Relaxed structures from a DFT study of a neutral P atom on Ge's site in H-covered Ge(110)

They can include metastable forms and reference structures, such as a clean host or a free molecule. Learned potentials proposed many of the starting structures, and made any amorphous part.

A slab (Ge107H24P, net moment 1 μB), relaxed in r2SCAN+rVV10 with the first 24 atoms held:
132
Lattice="12.0007 0 0 0 11.3144 0 0 0 32.5" pbc="T T F"
H 0 0.889 6
H 4 0.889 6
H 8.001 0.889 6
H 2 3.354 6
H 6 3.354 6
H 10.001 3.354 6
H 0 6.546 6
H 4 6.546 6
H 8.001 6.546 6
H 2 9.011 6
H 6 9.011 6
H 10.001 9.011 6
Ge 0 0 7.257
Ge 4 0 7.257
Ge 8.001 0 7.257
Ge 2 4.243 7.257
Ge 6 4.243 7.257
Ge 10.001 4.243 7.257
Ge 0 5.657 7.257
Ge 4 5.657 7.257
Ge 8.001 5.657 7.257
Ge 2 9.9 7.257
Ge 6 9.9 7.257
Ge 10.001 9.9 7.257
Ge -0.001 1.416 9.238
Ge 4 1.417 9.237
Ge 8.001 1.416 9.238
Ge 2 2.828 9.238
Ge 6.001 2.828 9.238
Ge 10.001 2.828 9.237
Ge 0.001 7.072 9.238
Ge 4 7.072 9.237
Ge 8 7.072 9.238
Ge 2 8.484 9.237
Ge 6 8.484 9.237
Ge 10.001 8.483 9.238
Ge 4 0 11.228
Ge 8.002 0 11.23
Ge 11.999 0 11.23
Ge 2 4.241 11.233
Ge 6 4.241 11.233
Ge 10.001 4.243 11.231
Ge 0 5.657 11.232
Ge 4 5.658 11.232
Ge 8 5.657 11.232
Ge 2 9.902 11.229
Ge 6.001 9.902 11.229
Ge 10.001 9.898 11.232
Ge 4 1.41 13.229
Ge 8.002 1.411 13.231
Ge 11.999 1.411 13.231
Ge 2 2.824 13.231
Ge 6.001 2.824 13.231
Ge 10.001 2.828 13.228
Ge 0.003 7.073 13.229
Ge 4 7.072 13.23
Ge 7.997 7.073 13.229
Ge 2.001 8.489 13.228
Ge 5.999 8.489 13.228
Ge 10.001 8.484 13.232
Ge 8.003 0 15.233
Ge 11.998 0 15.233
Ge 2 4.237 15.23
Ge 6 4.237 15.23
Ge 10.001 4.25 15.221
Ge 0.004 5.656 15.225
Ge 4 5.652 15.225
Ge 7.997 5.656 15.225
Ge 1.998 9.899 15.232
Ge 6.002 9.899 15.232
Ge 10.001 9.895 15.235
Ge 4 11.312 15.231
Ge 4 1.406 17.234
Ge 8.008 1.416 17.231
Ge 11.993 1.416 17.231
Ge 1.999 2.82 17.228
Ge 6.001 2.82 17.228
Ge 10.001 2.836 17.216
Ge 0.002 7.063 17.229
Ge 4 7.073 17.222
Ge 7.998 7.063 17.229
Ge 1.999 8.48 17.229
Ge 6.002 8.48 17.229
Ge 10 8.474 17.234
Ge 1.997 4.232 19.23
Ge 6.003 4.232 19.229
Ge 10 4.233 19.228
Ge 4 5.644 19.205
Ge 8.002 5.651 19.232
Ge 11.999 5.651 19.232
Ge 1.992 9.89 19.229
Ge 6.008 9.89 19.229
Ge 10 9.881 19.235
Ge 4 11.294 19.227
Ge 8.009 11.308 19.223
Ge 11.992 11.307 19.223
Ge 4 1.387 21.225
Ge 8.016 1.393 21.231
Ge 11.985 1.393 21.231
Ge 1.991 2.786 21.208
Ge 6.009 2.786 21.208
Ge 10 2.825 21.23
Ge 0.003 7.061 21.233
Ge 4 7.1 21.17
Ge 7.998 7.061 21.233
Ge 1.991 8.491 21.235
Ge 6.009 8.491 21.235
Ge 10.001 8.473 21.237
P 4 5.442 22.932
Ge 1.958 4.203 23.183
Ge 6.042 4.204 23.183
Ge 10 4.249 23.211
Ge 0 5.641 23.219
Ge 8 5.641 23.219
Ge 2.002 9.909 23.214
Ge 5.998 9.909 23.214
Ge 10.001 9.896 23.215
Ge 4 11.293 23.212
Ge 8.005 11.286 23.212
Ge 11.996 11.286 23.211
H 4 6.257 24.091
H -0.001 0.869 24.465
H 4 0.88 24.463
H 8.001 0.869 24.465
H 2.125 3.393 24.483
H 5.874 3.393 24.482
H 10 3.36 24.47
H 0.045 6.51 24.49
H 7.955 6.511 24.489
H 2.006 9.009 24.467
H 5.995 9.009 24.468
H 10 8.999 24.469

A slab (Ge107H24P, net moment 1 μB), relaxed in r2SCAN+rVV10 with the first 24 atoms held:
132
Lattice="12.0007 0 0 0 11.3144 0 0 0 32.5" pbc="T T F"
H 0 0.889 6
H 4 0.889 6
H 8.001 0.889 6
H 2 3.354 6
H 6 3.354 6
H 10.001 3.354 6
H 0 6.546 6
H 4 6.546 6
H 8.001 6.546 6
H 2 9.011 6
H 6 9.011 6
H 10.001 9.011 6
Ge 0 0 7.257
Ge 4 0 7.257
Ge 8.001 0 7.257
Ge 2 4.243 7.257
Ge 6 4.243 7.257
Ge 10.001 4.243 7.257
Ge 0 5.657 7.257
Ge 4 5.657 7.257
Ge 8.001 5.657 7.257
Ge 2 9.9 7.257
Ge 6 9.9 7.257
Ge 10.001 9.9 7.257
Ge -0.001 1.416 9.237
Ge 4 1.415 9.237
Ge 8.001 1.416 9.237
Ge 2 2.826 9.235
Ge 6 2.826 9.235
Ge 10.001 2.828 9.238
Ge 0 7.073 9.238
Ge 4 7.072 9.238
Ge 8 7.073 9.238
Ge 2 8.486 9.239
Ge 6 8.485 9.239
Ge 10.001 8.485 9.237
Ge -0.001 0.002 11.233
Ge 4 0.002 11.232
Ge 8.001 0.002 11.232
Ge 2.001 4.24 11.228
Ge 5.999 4.24 11.228
Ge 10.001 4.243 11.233
Ge 0.003 5.655 11.23
Ge 4 5.657 11.233
Ge 7.998 5.655 11.23
Ge 2 9.902 11.234
Ge 6.001 9.902 11.233
Ge 10.001 9.901 11.229
Ge -0.001 1.414 13.234
Ge 4 1.417 13.232
Ge 8.001 1.414 13.234
Ge 1.999 2.83 13.23
Ge 6.001 2.83 13.23
Ge 10 2.831 13.235
Ge 0.003 7.07 13.226
Ge 4 7.074 13.23
Ge 7.998 7.07 13.226
Ge 2 8.489 13.233
Ge 6 8.49 13.232
Ge 10.001 8.478 13.22
Ge 4 0.006 15.236
Ge 2 4.249 15.226
Ge 6 4.249 15.226
Ge 10 4.247 15.237
Ge 0 5.663 15.23
Ge 4 5.659 15.233
Ge 8 5.663 15.23
Ge 2 9.905 15.233
Ge 6 9.905 15.232
Ge 10.001 9.892 15.215
Ge 8.006 11.309 15.231
Ge 11.995 11.31 15.232
Ge 4 1.429 17.231
Ge 8.001 1.414 17.228
Ge 11.999 1.415 17.228
Ge 1.994 2.836 17.221
Ge 6.006 2.835 17.22
Ge 10 2.834 17.24
Ge 4 7.08 17.228
Ge 8.002 7.08 17.23
Ge 11.998 7.08 17.23
Ge 1.999 8.494 17.237
Ge 6.001 8.494 17.236
Ge 10 8.499 17.228
Ge 0.001 0.016 19.243
Ge 3.999 0.022 19.237
Ge 7.998 0.016 19.243
Ge 1.991 4.24 19.22
Ge 6.009 4.239 19.219
Ge 10 4.255 19.235
Ge 4.001 5.636 19.206
Ge 0.001 5.672 19.231
Ge 7.999 5.672 19.231
Ge 2.002 9.914 19.237
Ge 5.996 9.914 19.236
Ge 10 9.922 19.224
P 3.999 7.183 21.089
Ge 3.999 1.43 21.241
Ge 8 1.433 21.241
Ge 11.999 1.434 21.241
Ge 2.002 2.846 21.224
Ge 5.996 2.846 21.224
Ge 9.999 2.847 21.235
Ge 8.007 7.091 21.227
Ge 11.992 7.091 21.227
Ge 9.999 8.521 21.218
Ge 1.981 8.523 21.256
Ge 6.016 8.522 21.253
Ge 3.998 5.815 22.998
Ge 2.028 4.376 23.121
Ge 5.969 4.377 23.121
Ge 3.999 0.01 23.223
Ge 8.004 0.013 23.221
Ge 11.992 0.015 23.222
Ge 9.999 4.274 23.211
Ge 8.013 5.681 23.208
Ge 11.984 5.681 23.208
Ge 1.997 9.942 23.238
Ge 5.998 9.939 23.235
Ge 9.999 9.934 23.206
H 3.998 6.834 24.155
H 2.226 3.582 24.428
H 5.77 3.583 24.427
H 4.001 0.904 24.478
H 8.016 0.91 24.478
H 11.978 0.913 24.478
H 9.998 3.393 24.475
H 0 6.568 24.467
H 7.997 6.569 24.466
H 1.991 9.042 24.488
H 6.005 9.039 24.486
H 9.999 9.032 24.456

A slab (Ge107H24P, net moment 1 μB), relaxed in r2SCAN+rVV10 with the first 24 atoms held:
132
Lattice="12.0007 0 0 0 11.3144 0 0 0 32.5" pbc="T T F"
H 0 0.889 6
H 4 0.889 6
H 8.001 0.889 6
H 2 3.354 6
H 6 3.354 6
H 10.001 3.354 6
H 0 6.546 6
H 4 6.546 6
H 8.001 6.546 6
H 2 9.011 6
H 6 9.011 6
H 10.001 9.011 6
Ge 0 0 7.257
Ge 4 0 7.257
Ge 8.001 0 7.257
Ge 2 4.243 7.257
Ge 6 4.243 7.257
Ge 10.001 4.243 7.257
Ge 0 5.657 7.257
Ge 4 5.657 7.257
Ge 8.001 5.657 7.257
Ge 2 9.9 7.257
Ge 6 9.9 7.257
Ge 10.001 9.9 7.257
Ge 0 1.414 9.239
Ge 4 1.415 9.237
Ge 8 1.415 9.238
Ge 2 2.826 9.237
Ge 6 2.827 9.238
Ge 10.001 2.826 9.237
Ge 0.002 7.074 9.237
Ge 4.001 7.07 9.241
Ge 8 7.073 9.238
Ge 2.002 8.485 9.238
Ge 6 8.484 9.237
Ge 10.001 8.485 9.239
Ge 0 0.001 11.235
Ge 4.001 -0.001 11.232
Ge 8.001 0.001 11.234
Ge 2 4.24 11.231
Ge 6 4.241 11.232
Ge 10.001 4.244 11.229
Ge 0.001 5.657 11.23
Ge 4 5.655 11.237
Ge 8 5.657 11.23
Ge 2 9.899 11.233
Ge 6.001 9.899 11.232
Ge 10.001 9.899 11.234
Ge 4.001 1.41 13.234
Ge 8.003 1.413 13.236
Ge 11.999 1.413 13.236
Ge 2 2.825 13.23
Ge 6.001 2.826 13.231
Ge 10.001 2.831 13.227
Ge 0 7.07 13.228
Ge 4 7.071 13.243
Ge 8.001 7.07 13.229
Ge 2 8.484 13.232
Ge 6 8.483 13.231
Ge 10.001 8.488 13.236
Ge 0.004 0.004 15.241
Ge 7.996 0.004 15.24
Ge 1.996 4.242 15.231
Ge 6.003 4.242 15.232
Ge 10 4.239 15.232
Ge 4 5.65 15.245
Ge 8.002 5.658 15.231
Ge 11.998 5.657 15.23
Ge 2.002 9.891 15.232
Ge 5.999 9.89 15.231
Ge 10.001 9.902 15.24
Ge 4 11.306 15.231
Ge 0.002 1.423 17.245
Ge 4 1.402 17.232
Ge 7.997 1.423 17.244
Ge 2.014 2.834 17.235
Ge 5.986 2.835 17.236
Ge 10 2.829 17.235
Ge 3.999 7.071 17.249
Ge 8.003 7.067 17.234
Ge 11.997 7.066 17.233
Ge 1.993 8.483 17.237
Ge 6.006 8.483 17.237
Ge 10 8.488 17.237
Ge 8.003 0.006 19.239
Ge 11.996 0.005 19.239
Ge 10 4.224 19.242
P 4 5.645 19.234
Ge 0.002 5.66 19.237
Ge 7.997 5.66 19.237
Ge 1.995 9.903 19.227
Ge 6.004 9.903 19.227
Ge 10 9.898 19.239
Ge 3.999 11.313 19.238
Ge 2.011 4.231 19.252
Ge 5.989 4.231 19.254
Ge 0 1.403 21.245
Ge 4 1.393 21.248
Ge 7.999 1.403 21.245
Ge 10 2.819 21.247
Ge 3.999 7.046 21.185
Ge 8.008 7.061 21.235
Ge 11.992 7.06 21.234
Ge 1.993 8.463 21.2
Ge 6.005 8.463 21.2
Ge 10 8.485 21.238
Ge 2.008 2.817 21.253
Ge 5.991 2.817 21.254
Ge 1.994 4.255 23.217
Ge 6.006 4.256 23.216
Ge 10.001 4.251 23.219
Ge 4 5.624 23.168
Ge 8.004 5.641 23.215
Ge 11.997 5.641 23.215
Ge 2.009 9.869 23.194
Ge 5.989 9.869 23.195
Ge 10 9.892 23.225
Ge 0.01 11.267 23.21
Ge 3.999 11.263 23.211
Ge 7.989 11.265 23.21
H 4 6.593 24.367
H 2.007 8.967 24.444
H 5.991 8.968 24.445
H 0.037 0.829 24.479
H 3.998 0.827 24.477
H 7.962 0.827 24.479
H 2.015 3.373 24.48
H 5.985 3.374 24.48
H 10.001 3.366 24.48
H 0.002 6.536 24.469
H 7.999 6.536 24.469
H 10 8.994 24.479

A slab (Ge107H24P, net moment 1 μB), relaxed in r2SCAN+rVV10 with the first 24 atoms held:
132
Lattice="12.0007 0 0 0 11.3144 0 0 0 32.5" pbc="T T F"
H 0 0.889 6
H 4 0.889 6
H 8.001 0.889 6
H 2 3.354 6
H 6 3.354 6
H 10.001 3.354 6
H 0 6.546 6
H 4 6.546 6
H 8.001 6.546 6
H 2 9.011 6
H 6 9.011 6
H 10.001 9.011 6
Ge 0 0 7.257
Ge 4 0 7.257
Ge 8.001 0 7.257
Ge 2 4.243 7.257
Ge 6 4.243 7.257
Ge 10.001 4.243 7.257
Ge 0 5.657 7.257
Ge 4 5.657 7.257
Ge 8.001 5.657 7.257
Ge 2 9.9 7.257
Ge 6 9.9 7.257
Ge 10.001 9.9 7.257
Ge 0 1.414 9.239
Ge 4 1.416 9.238
Ge 8 1.414 9.239
Ge 2 2.827 9.239
Ge 6 2.828 9.239
Ge 10.001 2.826 9.238
Ge 0 7.072 9.237
Ge 4 7.072 9.241
Ge 8 7.072 9.237
Ge 2.001 8.485 9.237
Ge 6 8.484 9.236
Ge 10.001 8.483 9.236
Ge -0.001 0.001 11.236
Ge 4 0.001 11.233
Ge 8.001 0.001 11.235
Ge 2 4.243 11.234
Ge 6 4.243 11.235
Ge 10 4.238 11.235
Ge -0.001 5.656 11.23
Ge 4 5.655 11.241
Ge 8.001 5.656 11.23
Ge 2 9.901 11.23
Ge 6.001 9.901 11.229
Ge 10 9.898 11.23
Ge 0.004 1.409 13.241
Ge 4 1.418 13.23
Ge 7.995 1.408 13.24
Ge 2.004 2.836 13.236
Ge 5.996 2.836 13.236
Ge 10 2.823 13.236
Ge 4 7.077 13.242
Ge 8.003 7.067 13.23
Ge 11.998 7.067 13.23
Ge 1.996 8.484 13.228
Ge 6.004 8.484 13.228
Ge 10 8.487 13.232
Ge 4 0.007 15.231
Ge 1.995 4.245 15.244
Ge 6.005 4.244 15.244
Ge 10 4.235 15.235
Ge 4.001 5.661 15.249
Ge 8.004 5.656 15.232
Ge 11.997 5.656 15.232
Ge 2.013 9.89 15.232
Ge 5.985 9.889 15.232
Ge 10 9.893 15.237
Ge 0.003 11.301 15.242
Ge 7.996 11.301 15.243
Ge 4 1.411 17.237
Ge 8.002 1.405 17.238
Ge 11.998 1.405 17.238
Ge 1.997 2.822 17.235
Ge 6.003 2.823 17.236
Ge 10 2.825 17.238
Ge 0.004 7.056 17.239
P 3.999 7.066 17.243
Ge 7.994 7.056 17.239
Ge 2.013 8.484 17.242
Ge 5.984 8.482 17.242
Ge 10 8.489 17.241
Ge 3.999 0.01 19.244
Ge 1.994 4.246 19.225
Ge 6.006 4.246 19.226
Ge 10 4.233 19.242
Ge 4 5.665 19.224
Ge 8.006 5.658 19.245
Ge 11.995 5.658 19.245
Ge 2.01 9.895 19.246
Ge 5.988 9.895 19.246
Ge 10 9.897 19.242
Ge 0.001 11.31 19.237
Ge 7.997 11.309 19.236
Ge 0.005 1.417 21.234
Ge 4 1.422 21.241
Ge 7.994 1.416 21.234
Ge 2.006 2.841 21.233
Ge 5.994 2.841 21.234
Ge 10 2.828 21.242
Ge 4 7.086 21.223
Ge 8.004 7.071 21.242
Ge 11.997 7.071 21.242
Ge 1.994 8.487 21.242
Ge 6.006 8.487 21.242
Ge 10 8.491 21.243
Ge 2.002 4.266 23.208
Ge 5.999 4.267 23.208
Ge 10.001 4.258 23.217
Ge 8.002 5.645 23.218
Ge 11.999 5.645 23.218
Ge 4 5.65 23.196
Ge 2 9.918 23.215
Ge 5.999 9.919 23.215
Ge 10.001 9.92 23.218
Ge 0.002 11.305 23.213
Ge 4 11.303 23.211
Ge 7.998 11.304 23.212
H 4.001 6.566 24.438
H 0.006 0.881 24.471
H 4 0.88 24.469
H 7.993 0.88 24.47
H 2.014 3.37 24.461
H 5.988 3.37 24.461
H 10.001 3.367 24.475
H 0.002 6.54 24.472
H 7.999 6.541 24.472
H 2.004 9.022 24.469
H 5.995 9.023 24.469
H 10 9.03 24.477

A slab (Ge107H24P, net moment 1 μB), relaxed in r2SCAN+rVV10 with the first 24 atoms held:
132
Lattice="12.0007 0 0 0 11.3144 0 0 0 32.5" pbc="T T F"
H 0 0.889 6
H 4 0.889 6
H 8.001 0.889 6
H 2 3.354 6
H 6 3.354 6
H 10.001 3.354 6
H 0 6.546 6
H 4 6.546 6
H 8.001 6.546 6
H 2 9.011 6
H 6 9.011 6
H 10.001 9.011 6
Ge 0 0 7.257
Ge 4 0 7.257
Ge 8.001 0 7.257
Ge 2 4.243 7.257
Ge 6 4.243 7.257
Ge 10.001 4.243 7.257
Ge 0 5.657 7.257
Ge 4 5.657 7.257
Ge 8.001 5.657 7.257
Ge 2 9.9 7.257
Ge 6 9.9 7.257
Ge 10.001 9.9 7.257
Ge 0.004 1.411 9.243
Ge 4 1.419 9.236
Ge 7.996 1.412 9.242
Ge 2.005 2.833 9.24
Ge 5.995 2.834 9.24
Ge 10.001 2.823 9.237
Ge 4 7.079 9.242
Ge 8.004 7.069 9.238
Ge 11.998 7.07 9.238
Ge 1.997 8.482 9.236
Ge 6.005 8.481 9.235
Ge 10.001 8.486 9.238
Ge 4.001 0.007 11.231
Ge 1.994 4.241 11.243
Ge 6.006 4.242 11.244
Ge 10 4.232 11.234
Ge 3.999 5.657 11.242
Ge 8.005 5.654 11.231
Ge 11.996 5.654 11.231
Ge 2.014 9.891 11.231
Ge 5.988 9.892 11.23
Ge 10.001 9.895 11.235
Ge 0.004 11.305 11.239
Ge 7.998 11.305 11.238
Ge 4.001 1.41 13.236
Ge 8.002 1.404 13.236
Ge 11.999 1.403 13.236
Ge 1.998 2.821 13.235
Ge 6.003 2.822 13.235
Ge 10.001 2.823 13.236
Ge 0.006 7.054 13.235
P 4.001 7.064 13.227
Ge 7.996 7.055 13.236
Ge 2.015 8.48 13.237
Ge 5.988 8.482 13.236
Ge 10.001 8.487 13.234
Ge 4.001 0.007 15.242
Ge 1.995 4.247 15.224
Ge 6.004 4.247 15.225
Ge 10 4.234 15.239
Ge 3.999 5.666 15.22
Ge 8.005 5.657 15.242
Ge 11.996 5.656 15.242
Ge 2.014 9.89 15.243
Ge 5.988 9.891 15.243
Ge 10.001 9.893 15.237
Ge 0.003 11.302 15.232
Ge 7.998 11.303 15.232
Ge 0.005 1.412 17.232
Ge 4 1.42 17.242
Ge 7.996 1.412 17.232
Ge 2.005 2.839 17.235
Ge 5.995 2.84 17.235
Ge 10.001 2.826 17.24
Ge 4 7.08 17.229
Ge 8.003 7.069 17.244
Ge 11.998 7.069 17.243
Ge 1.996 8.485 17.246
Ge 6.004 8.486 17.246
Ge 10 8.489 17.242
Ge -0.001 0.005 19.238
Ge 4 0.004 19.24
Ge 8 0.005 19.238
Ge 2 4.244 19.237
Ge 6 4.244 19.238
Ge 10.001 4.242 19.24
Ge 0 5.66 19.245
Ge 4 5.658 19.231
Ge 8.001 5.66 19.245
Ge 1.999 9.902 19.245
Ge 6.001 9.902 19.245
Ge 10 9.9 19.244
Ge 0 1.415 21.237
Ge 4 1.417 21.236
Ge 8 1.415 21.237
Ge 2 2.83 21.234
Ge 6 2.83 21.234
Ge 10.001 2.829 21.237
Ge 0.001 7.074 21.241
Ge 4 7.076 21.234
Ge 8 7.074 21.241
Ge 2 8.49 21.242
Ge 6 8.49 21.242
Ge 10.001 8.488 21.243
Ge 2.002 4.258 23.209
Ge 5.999 4.258 23.209
Ge 10.001 4.258 23.211
Ge 0.001 5.641 23.212
Ge 4.001 5.645 23.208
Ge 8 5.641 23.212
Ge 2 9.921 23.214
Ge 6 9.921 23.214
Ge 10.001 9.919 23.215
Ge 0 11.304 23.214
Ge 4 11.305 23.212
Ge 8.001 11.304 23.213
H 4 0.889 24.465
H 8.002 0.886 24.467
H 12 0.887 24.467
H 2.006 3.36 24.462
H 5.997 3.361 24.462
H 10.002 3.364 24.467
H 0.003 6.533 24.468
H 4.001 6.536 24.466
H 7.999 6.534 24.468
H 2.003 9.026 24.469
H 5.997 9.027 24.469
H 10.001 9.028 24.472

A slab (Ge107H23P), relaxed in r2SCAN+rVV10 with the first 24 atoms held:
131
Lattice="12.0007 0 0 0 11.3144 0 0 0 32.5" pbc="T T F"
H 0 0.889 6
H 4 0.889 6
H 8.001 0.889 6
H 2 3.354 6
H 6 3.354 6
H 10.001 3.354 6
H 0 6.546 6
H 4 6.546 6
H 8.001 6.546 6
H 2 9.011 6
H 6 9.011 6
H 10.001 9.011 6
Ge 0 0 7.257
Ge 4 0 7.257
Ge 8.001 0 7.257
Ge 2 4.243 7.257
Ge 6 4.243 7.257
Ge 10.001 4.243 7.257
Ge 0 5.657 7.257
Ge 4 5.657 7.257
Ge 8.001 5.657 7.257
Ge 2 9.9 7.257
Ge 6 9.9 7.257
Ge 10.001 9.9 7.257
Ge 0 1.415 9.237
Ge 4 1.415 9.237
Ge 8.001 1.415 9.237
Ge 2 2.827 9.236
Ge 6 2.827 9.236
Ge 10.001 2.827 9.237
Ge 0 7.073 9.237
Ge 4 7.073 9.237
Ge 8.001 7.073 9.237
Ge 2 8.485 9.237
Ge 6.001 8.485 9.237
Ge 10.001 8.485 9.237
Ge 0 0.001 11.232
Ge 4 0 11.23
Ge 8.001 0 11.231
Ge 2 4.243 11.227
Ge 6 4.243 11.228
Ge 10.001 4.243 11.231
Ge 0 5.657 11.23
Ge 4 5.658 11.229
Ge 8.001 5.657 11.23
Ge 2 9.9 11.231
Ge 6.001 9.9 11.231
Ge 10.001 9.9 11.231
Ge 0 1.415 13.23
Ge 4 1.416 13.227
Ge 8 1.414 13.23
Ge 1.999 2.831 13.225
Ge 6.001 2.831 13.225
Ge 10 2.83 13.23
Ge -0.001 7.07 13.229
Ge 4 7.071 13.228
Ge 8.001 7.07 13.229
Ge 1.999 8.485 13.229
Ge 6.001 8.485 13.229
Ge 10.001 8.485 13.228
Ge 4 0 15.225
Ge 8.002 0 15.229
Ge 11.999 0 15.23
Ge 1.999 4.245 15.223
Ge 6.001 4.245 15.223
Ge 10 4.239 15.233
Ge 4 5.659 15.227
Ge 8.003 5.659 15.23
Ge 11.998 5.659 15.23
Ge 1.999 9.901 15.228
Ge 6.001 9.901 15.228
Ge 10 9.899 15.228
Ge 0.002 1.407 17.233
Ge 4 1.412 17.224
Ge 7.998 1.407 17.233
Ge 1.997 2.825 17.215
Ge 6.003 2.825 17.215
Ge 10 2.824 17.235
Ge 4 7.077 17.225
Ge 8.003 7.075 17.23
Ge 11.997 7.075 17.23
Ge 1.997 8.488 17.228
Ge 6.002 8.488 17.228
Ge 10 8.499 17.236
Ge 0.012 0.01 19.247
Ge 7.988 0.01 19.247
Ge 1.998 4.238 19.207
Ge 6.002 4.238 19.207
Ge 10 4.244 19.23
Ge 4 5.644 19.208
Ge 0 5.66 19.227
Ge 8 5.66 19.227
Ge 2.006 9.888 19.237
Ge 5.994 9.888 19.237
Ge 10.001 9.918 19.238
Ge 4 11.309 19.22
Ge 0.012 1.439 21.244
Ge 4 1.407 21.212
Ge 7.988 1.438 21.244
Ge 2.026 2.848 21.214
Ge 5.975 2.848 21.214
Ge 10.001 2.838 21.232
Ge 4 7.013 21.235
Ge 8.003 7.078 21.22
Ge 11.998 7.078 21.221
Ge 2.013 8.465 21.235
Ge 5.987 8.465 21.235
Ge 10.001 8.494 21.224
Ge 2.143 4.372 23.124
Ge 5.859 4.372 23.124
Ge 10.001 4.273 23.204
Ge 0.039 5.655 23.196
Ge 7.963 5.655 23.196
Ge 2.005 9.908 23.2
Ge 5.995 9.908 23.199
Ge 10.001 9.924 23.197
Ge 0.008 11.3 23.201
Ge 4 11.299 23.192
Ge 7.992 11.299 23.2
P 4 5.827 23.259
H 4 0.885 24.442
H 2.265 3.535 24.414
H 5.737 3.536 24.414
H 0.038 6.558 24.444
H 7.964 6.558 24.444
H 0.016 0.867 24.465
H 7.985 0.866 24.464
H 10.001 3.376 24.457
H 2.006 9.026 24.462
H 5.994 9.027 24.462
H 10.001 9.029 24.452
